Relaxed structures: Pnma SrY2O4(100) on P-3m1 Li2CeN2(0001)

1 cell of SrY2O4(100) on 4 of Li2CeN2(0001), with [010] along [11-20]; the film is strained by +4.9% and +4.0% in the plane and −3.1% along its normal. The learned potential PET-MAD placed the film on the substrate, for up to three pairs of terminations. DFT then relaxed up to 6 Å on each side of the interface, with the rest of the substrate held and the rest of the film rigid, and the same atoms of each slab alone.

The interface (20 Ce, 40 Li, 40 N, 32 O, 8 Sr and 16 Y atoms), relaxed in r2SCAN+rVV10:
156
Lattice="3.5693 0 0 0 12.3644 0 0 0 60.48" pbc="T T F"
Li 1.791 1.033 7.342
Li 0.007 4.124 7.342
Li 1.791 7.215 7.342
Li 0.007 10.306 7.342
N 0.003 2.059 8.207
N 1.788 5.15 8.207
N 0.003 8.241 8.207
N 1.788 11.332 8.207
Ce 0.008 0.004 9.458
Ce 1.792 3.096 9.458
Ce 0.008 6.187 9.458
Ce 1.792 9.278 9.458
N 1.789 1.028 10.678
N 0.004 4.119 10.678
N 1.789 7.21 10.678
N 0.004 10.302 10.678
Li 0 2.059 11.595
Li 1.785 5.151 11.595
Li 0 8.242 11.595
Li 1.785 11.333 11.595
Li 1.785 1.03 12.678
Li 0 4.122 12.678
Li 1.785 7.213 12.678
Li 0 10.304 12.678
N 0 2.061 13.586
N 1.785 5.152 13.586
N 0 8.243 13.586
N 1.785 11.334 13.586
Ce 0 0 14.821
Ce 1.785 3.091 14.821
Ce 0 6.182 14.821
Ce 1.785 9.273 14.821
N 1.785 1.03 16.056
N 0 4.122 16.056
N 1.785 7.213 16.056
N 0 10.304 16.056
Li 0 2.061 16.965
Li 1.785 5.152 16.965
Li 0 8.243 16.965
Li 1.785 11.334 16.965
Li 1.785 1.03 18.106
Li 0 4.122 18.106
Li 1.785 7.213 18.106
Li 0 10.304 18.106
N 0 2.061 19.015
N 1.785 5.152 19.015
N 0 8.243 19.015
N 1.785 11.334 19.015
Ce 0 0 20.25
Ce 1.785 3.091 20.25
Ce 0 6.182 20.25
Ce 1.785 9.273 20.25
N 1.785 1.03 21.484
N 0 4.122 21.484
N 1.785 7.213 21.484
N 0 10.304 21.484
Li 0 2.061 22.393
Li 1.785 5.152 22.393
Li 0 8.243 22.393
Li 1.785 11.334 22.393
Li 1.785 1.03 23.534
Li 0 4.122 23.534
Li 1.785 7.213 23.534
Li 0 10.304 23.534
N 0 2.061 24.443
N 1.785 5.152 24.443
N 0 8.243 24.443
N 1.785 11.334 24.443
Ce 0 0 25.678
Ce 1.785 3.091 25.678
Ce 0 6.182 25.678
Ce 1.785 9.273 25.678
N 1.785 1.03 26.913
N 0 4.122 26.913
N 1.785 7.213 26.913
N 0 10.304 26.913
Li 0 2.061 27.822
Li 1.785 5.152 27.822
Li 0 8.243 27.822
Li 1.785 11.334 27.822
Li 1.786 0.962 28.931
Li 3.567 4.175 28.882
Li 1.782 7.307 28.986
Li 3.568 10.237 29.068
N 3.566 1.998 29.784
N 1.779 5.211 29.782
N 3.567 8.272 29.987
N 1.784 11.291 29.959
Ce 1.778 3.078 30.902
Ce 3.564 6.158 31.015
Ce 0.003 12.36 31.132
Ce 1.782 9.277 31.391
N 3.559 4.115 32.042
N 1.779 1.139 32.335
N 1.764 7.184 32.525
N 0.006 10.441 32.517
Li 3.544 2.162 33.041
Li 3.546 7.357 33.456
Li 1.827 11.774 33.499
Sr 1.757 4.676 33.966
Li 0.154 10.305 34.456
O 3.512 2.819 34.72
O 3.539 6.354 35.152
O 1.679 11.764 35.491
Y 1.718 1.778 35.586
Y 1.762 7.795 35.71
O 3.543 9.157 36.016
O 1.732 3.81 36.77
Y 3.477 11.377 37.011
O 3.49 1.207 37.105
Y 3.518 5.034 37.092
O 1.754 6.788 37.593
O 1.713 10.534 38.358
Sr 1.72 2.162 38.816
Sr 3.539 8.435 38.802
O 3.515 4.449 39.198
O 3.513 0.541 39.974
Y 1.727 5.193 40.42
O 1.728 7.499 40.542
Y 1.729 11.325 40.528
O 3.514 10.053 41.13
O 1.727 3.035 41.327
Y 3.513 1.76 41.924
O 3.511 5.586 41.914
Y 3.513 7.892 42.036
O 1.727 0.18 42.481
O 1.727 8.705 43.295
Sr 3.512 10.886 43.646
Sr 1.727 4.702 43.67
O 3.514 2.522 44.02
O 3.511 6.36 44.836
Y 1.729 1.709 45.279
Y 1.728 7.94 45.391
O 1.728 11.766 45.402
O 3.512 9.213 45.989
O 1.729 3.866 46.188
O 3.514 1.315 46.773
Y 3.513 5.14 46.787
Y 3.513 11.375 46.897
O 1.727 6.72 47.34
O 1.728 10.589 48.127
Sr 1.728 2.339 48.494
Sr 3.517 8.293 48.516
O 3.51 4.313 48.898
O 3.51 0.507 49.733
Y 1.73 11.251 50.194
O 1.73 7.512 50.269
Y 1.729 5.14 50.411
O 3.515 10.054 50.749
O 1.727 2.809 51.028
Y 3.513 1.613 51.549
O 3.513 5.697 51.588
Y 3.512 7.877 51.752
O 1.724 0.061 52.278
O 1.731 8.981 52.934
Sr 3.517 10.67 53.164

The strained slab of Pnma SrY2O4(100) alone (32 O, 8 Sr and 16 Y atoms), relaxed in r2SCAN+rVV10:
56
Lattice="3.5693 0 0 0 12.3644 0 0 0 33.6" pbc="T T F"
Sr 1.716 4.49 7.33
O 3.499 2.787 7.523
O 3.498 6.25 8.18
Y 1.713 1.688 8.718
Y 1.715 7.8 8.922
O 1.714 11.875 8.862
O 3.499 8.993 9.428
O 1.714 3.88 9.707
Y 3.499 11.324 10.05
O 3.499 1.327 10.182
Y 3.499 5.082 10.275
O 1.714 6.686 10.725
O 1.714 10.496 11.558
Sr 1.716 2.123 11.952
Sr 3.5 8.532 11.982
O 3.498 4.397 12.325
O 3.499 0.539 13.115
Y 1.713 5.191 13.562
O 1.715 7.497 13.683
Y 1.715 11.322 13.67
O 3.5 10.051 14.271
O 1.714 3.033 14.468
Y 3.5 1.758 15.065
O 3.498 5.584 15.056
Y 3.499 7.89 15.177
O 1.714 0.178 15.622
O 1.714 8.703 16.436
Sr 1.714 4.7 16.811
Sr 3.499 10.884 16.788
O 3.501 2.521 17.162
O 3.498 6.358 17.978
Y 1.716 1.707 18.42
Y 1.715 7.938 18.532
O 1.715 11.764 18.543
O 3.499 9.211 19.131
O 1.716 3.864 19.329
O 3.5 1.312 19.915
Y 3.5 5.138 19.928
Y 3.499 11.373 20.038
O 1.714 6.718 20.481
O 1.714 10.588 21.268
Sr 1.715 2.337 21.636
Sr 3.503 8.291 21.658
O 3.497 4.311 22.039
O 3.496 0.505 22.874
Y 1.716 11.249 23.336
O 1.717 7.51 23.41
Y 1.715 5.138 23.553
O 3.501 10.052 23.89
O 1.714 2.807 24.17
Y 3.499 1.611 24.69
O 3.5 5.695 24.729
Y 3.498 7.875 24.894
O 1.711 0.059 25.42
O 1.717 8.979 26.075
Sr 3.504 10.668 26.305
